Relaxed surfaces of Ti8ON3 (C2/m)

Miller indices refer to the conventional cell with roughly a = 9.6 Å, b = 6.1 Å, c = 6.8 Å, beta = 130.8°. A slab's termination, or an adsorbate's site, needn't be the most stable one. Unless it was free, the lattice is the bulk crystal's, which may come from another functional.

A (31-2) slab (12 N, 4 O and 32 Ti atoms), relaxed in r2SCAN+rVV10 with the first 20 atoms held:
48
Lattice="5.9593 0 0 -1.4827 9.0786 0 0 0 25.3234" pbc="T T F"
N 1.513 7.174 10.643
N 4.493 7.174 10.643
Ti 0.022 8.524 11.195
Ti 3.003 8.517 11.231
Ti 1.535 3.604 11.427
Ti 4.473 3.604 11.426
O 0.025 4.977 11.995
N 3.004 4.977 11.995
Ti 1.536 6.351 12.565
Ti 4.474 6.351 12.564
Ti 0.027 1.431 12.796
Ti 3.006 1.438 12.759
N 1.516 2.781 13.347
N 4.496 2.781 13.347
Ti 0.027 4.124 13.936
Ti 3.005 4.13 13.899
Ti 0.014 8.289 14.13
Ti 3.036 8.29 14.131
N 0.028 0.584 14.699
O 3.008 0.584 14.699
Ti 1.507 1.191 7.516
Ti 4.488 1.213 7.539
N 0.017 2.566 7.912
N 2.999 2.565 7.91
Ti 1.508 3.797 8.539
Ti 4.487 3.811 8.527
Ti 1.478 7.965 8.75
Ti 4.528 7.966 8.752
N 1.507 0.279 9.304
O 4.486 0.282 9.324
Ti 0.038 1.658 9.887
Ti 2.978 1.656 9.888
Ti 0.024 5.825 10.115
Ti 3.002 5.814 10.14
Ti 1.497 1.964 15.21
Ti 4.519 1.963 15.211
Ti 1.523 6.12 15.455
Ti 4.504 6.127 15.457
N 0.034 7.478 16.023
N 3.014 7.483 16.027
Ti 1.522 8.776 16.632
Ti 4.505 8.826 16.585
Ti 0.047 3.928 16.78
Ti 2.997 3.927 16.78
N 1.523 5.175 17.42
O 4.501 5.151 17.453
Ti 0.079 6.579 17.808
Ti 2.968 6.574 17.806

A (31-3) slab (15 N, 5 O and 40 Ti atoms), relaxed in r2SCAN+rVV10 with the first 24 atoms held:
60
Lattice="7.0105 0 0 -3.2203 9.5964 0 0 0 25.0488" pbc="T T F"
Ti 1.727 1.169 10.608
Ti 3.613 5.997 10.628
N 3.79 1.28 10.891
N -1.325 6.078 10.891
Ti 5.853 1.391 11.174
Ti 0.747 6.159 11.154
Ti 3.613 3.186 11.731
Ti -1.528 7.994 11.7
N 5.685 3.306 11.979
O 0.57 8.104 11.979
Ti 0.747 3.425 12.226
Ti 2.668 8.213 12.258
Ti 3.613 0.453 12.803
Ti -1.493 5.221 12.783
N 5.685 0.533 13.066
N 0.57 5.331 13.066
Ti 0.747 0.614 13.329
Ti 2.633 5.442 13.349
Ti 5.483 2.45 13.874
Ti 0.393 7.238 13.906
O 0.57 2.559 14.154
N 2.465 7.357 14.154
Ti 2.668 2.669 14.433
Ti -2.473 7.477 14.401
Ti -0.039 4.764 7.51
Ti 1.815 9.568 7.55
O -0.039 0.208 7.654
N 1.864 5.016 7.676
Ti 2.013 0.198 8.02
Ti 3.849 5.027 7.993
Ti -0.143 1.997 8.566
Ti 1.746 6.8 8.562
N 1.909 2.023 8.701
N 3.794 6.84 8.698
Ti 3.972 2.07 8.998
Ti -1.162 6.913 9.019
Ti 1.736 3.936 9.48
Ti 3.652 8.73 9.513
O 3.798 4.054 9.79
N -1.313 8.851 9.803
Ti -1.121 4.155 10.066
Ti 0.746 8.966 10.052
Ti 0.398 4.507 14.988
Ti 2.299 9.278 14.975
N -2.65 9.387 15.244
N 2.466 4.584 15.257
Ti 4.515 4.676 15.525
Ti -0.615 9.514 15.568
Ti 0.402 1.731 16.044
Ti 2.265 6.529 16.018
N 2.455 1.825 16.343
O 4.355 6.616 16.323
Ti 4.504 1.857 16.484
Ti -0.595 6.634 16.48
Ti 2.393 3.648 17.046
Ti -2.729 8.461 17.03
N 4.393 3.66 17.352
N -0.741 8.422 17.36
Ti -0.716 3.858 17.541
Ti 1.164 8.639 17.536

A (20-1) slab (9 N, 3 O and 24 Ti atoms), relaxed in r2SCAN+rVV10:
36
Lattice="5.9558 0 0 -2.9779 5.1619 0 0 0 26.6287" pbc="T T F"
Ti 2.978 1.736 7.395
Ti 0 1.771 7.396
Ti -1.458 4.303 7.393
Ti 1.458 4.303 7.393
N -1.491 2.598 8.548
N 1.491 2.598 8.548
O 0 0.016 8.563
N 2.978 0.018 8.554
Ti 1.509 0.89 9.742
Ti 4.446 0.89 9.742
Ti 2.978 3.435 9.742
Ti 0 3.459 9.719
Ti 0 1.733 12.145
Ti 2.978 1.759 12.117
Ti -1.511 4.304 12.116
Ti 1.511 4.304 12.116
N 0 0.014 13.314
O 2.978 0.014 13.314
N -1.489 2.595 13.314
N 1.489 2.595 13.314
Ti 1.467 0.887 14.512
Ti 4.489 0.887 14.512
Ti 0 3.432 14.511
Ti 2.978 3.457 14.484
Ti 2.978 1.732 16.91
Ti 0 1.755 16.886
Ti -1.468 4.301 16.887
Ti 1.468 4.301 16.887
O 0 0.013 18.066
N 2.978 0.01 18.075
N -1.487 2.592 18.08
N 1.487 2.592 18.08
Ti 1.52 0.887 19.236
Ti 4.436 0.887 19.236
Ti 2.978 3.419 19.233
Ti 0 3.455 19.234

A (71-4) slab (24 N, 8 O and 64 Ti atoms), relaxed in r2SCAN+rVV10 with the first 40 atoms held:
96
Lattice="5.9593 0 0 -1.4897 18.6659 0 0 0 26.4607" pbc="T T F"
Ti 1.496 12.298 11.219
Ti 4.474 12.315 11.185
Ti -0.011 2.551 11.296
Ti 3.011 2.551 11.297
N 0.009 6.195 11.582
N 2.989 6.195 11.582
Ti 4.482 0.092 11.944
Ti 0.028 9.839 11.867
Ti 2.966 9.839 11.866
Ti 1.503 0.075 11.978
O 1.5 3.701 12.239
N 4.48 3.701 12.239
Ti 1.498 7.327 12.501
Ti 4.479 7.31 12.534
Ti 1.483 16.228 12.611
Ti 4.505 16.229 12.613
N 0.012 1.206 12.897
N 2.992 1.206 12.897
Ti -0.01 4.85 13.181
Ti 3.012 4.851 13.182
Ti 0.016 13.769 13.26
Ti 2.997 13.752 13.293
N 0.014 17.378 13.555
O 2.994 17.378 13.555
Ti 1.503 2.321 13.849
Ti 4.481 2.338 13.816
Ti 1.528 11.24 13.928
Ti 4.466 11.24 13.927
N 1.506 14.884 14.212
N 4.486 14.884 14.212
Ti -1.454 18.528 14.498
Ti 1.483 18.528 14.497
Ti 0.02 8.764 14.609
Ti 2.999 8.781 14.575
O 0.018 12.39 14.87
N 2.997 12.39 14.87
Ti 0.015 16.016 15.131
Ti 1.49 6.252 15.242
Ti 4.512 6.252 15.243
Ti 2.996 15.999 15.165
Ti 0.052 17.565 7.532
Ti 2.946 17.561 7.527
Ti 1.501 15.14 8.042
Ti 4.476 15.094 8.063
N 2.989 0.13 8.295
O 0.01 0.16 8.264
Ti -0.025 12.543 8.714
Ti 3.018 12.547 8.717
N 0.009 16.195 8.981
N 2.989 16.199 8.985
Ti 1.514 1.148 9.26
Ti 4.466 1.146 9.261
Ti 1.496 10.067 9.379
Ti 4.478 10.099 9.369
O 1.496 13.686 9.618
N 4.479 13.686 9.607
Ti 1.5 17.337 9.918
Ti 4.478 17.332 9.915
Ti 0.041 7.549 10.036
Ti 2.955 7.547 10.033
N 0.007 11.191 10.278
N 2.986 11.189 10.274
Ti -0.009 14.839 10.521
Ti 3.006 14.841 10.518
Ti 1.498 5.076 10.648
Ti 4.48 5.029 10.668
N 1.499 8.69 10.932
O 4.476 8.689 10.943
N 1.51 9.903 15.518
N 4.488 9.9 15.514
Ti 1.542 13.591 15.799
Ti 4.452 13.59 15.795
Ti 0.02 3.783 15.921
Ti 2.997 3.766 15.949
N 0.019 7.395 16.179
O 3.001 7.391 16.165
Ti 0.018 10.991 16.428
Ti 2.999 11.024 16.415
Ti 1.525 1.234 16.527
Ti 4.469 1.232 16.528
N 1.51 4.903 16.842
N 4.488 4.904 16.847
Ti 1.482 8.538 17.065
Ti 4.517 8.54 17.067
Ti 4.487 17.442 17.228
Ti 1.508 17.46 17.217
O 0.019 2.386 17.459
N 2.997 2.382 17.476
Ti 0.021 6.024 17.737
Ti 2.998 5.989 17.752
N 0.016 18.462 18.17
N 2.999 18.463 18.169
Ti 1.538 3.517 18.393
Ti 4.458 3.516 18.391
Ti 0.017 0.99 18.914
Ti 2.998 1 18.934

A (51-3) slab (18 N, 6 O and 48 Ti atoms), relaxed in r2SCAN+rVV10 with the first 36 atoms held:
72
Lattice="5.9593 0 0 1.4935 13.7406 0 0 0 26.1976" pbc="T T F"
Ti 2.966 10.136 10.793
Ti 5.988 10.136 10.794
Ti 3.011 2.827 10.925
Ti 5.949 2.827 10.924
N 2.989 6.481 10.859
N 5.968 6.481 10.859
Ti 1.498 7.696 11.665
Ti 4.479 7.682 11.7
Ti 1.503 0.427 11.839
Ti 4.482 0.441 11.805
O 1.5 4.061 11.752
N 4.48 4.061 11.752
N 2.992 1.642 12.646
N 5.972 1.642 12.646
Ti 3.012 5.296 12.581
Ti 5.949 5.296 12.58
Ti 1.528 11.728 12.712
Ti 4.466 11.728 12.71
Ti 1.503 2.843 13.487
Ti 4.481 2.856 13.452
N 2.997 12.962 13.539
O 5.977 12.962 13.539
Ti 2.999 9.342 13.591
Ti 5.98 9.328 13.626
Ti 2.973 0.456 14.367
Ti 5.995 0.457 14.368
N 1.509 10.543 14.433
N 4.489 10.543 14.433
Ti 1.49 6.888 14.497
Ti 4.512 6.888 14.498
Ti 2.998 11.757 15.239
O 3.001 8.123 15.326
N 5.981 8.123 15.326
Ti 5.979 11.744 15.274
Ti 3.004 4.489 15.413
Ti 5.982 4.502 15.378
Ti 3.032 12.556 7.539
Ti 5.927 12.552 7.536
O 5.967 0.146 8.14
N 2.986 0.118 8.175
Ti 1.496 10.158 8.308
Ti 4.482 10.198 8.287
Ti 1.512 1.223 9.036
Ti 4.464 1.221 9.036
N 2.989 11.334 9.118
N 5.969 11.338 9.124
Ti 2.952 7.679 9.182
Ti 6.003 7.684 9.184
Ti 1.499 12.558 9.931
Ti 4.479 12.564 9.933
Ti 1.498 5.283 10.035
N 1.5 8.9 9.973
O 4.476 8.899 9.983
Ti 4.481 5.239 10.063
Ti 1.477 9.401 16.131
Ti 4.524 9.403 16.134
N 1.512 5.709 16.21
N 4.492 5.711 16.215
Ti 1.528 2.024 16.25
Ti 4.472 2.022 16.251
Ti 3 6.873 17.018
Ti 5.982 6.908 17
N 3 3.26 17.077
O 5.982 3.264 17.058
Ti 1.513 13.387 17.188
Ti 4.493 13.404 17.176
Ti 1.541 4.471 17.878
Ti 4.462 4.47 17.878
N 1.507 0.752 18.025
N 4.491 0.753 18.023
Ti 5.978 2.015 18.646
Ti 3 2.027 18.667
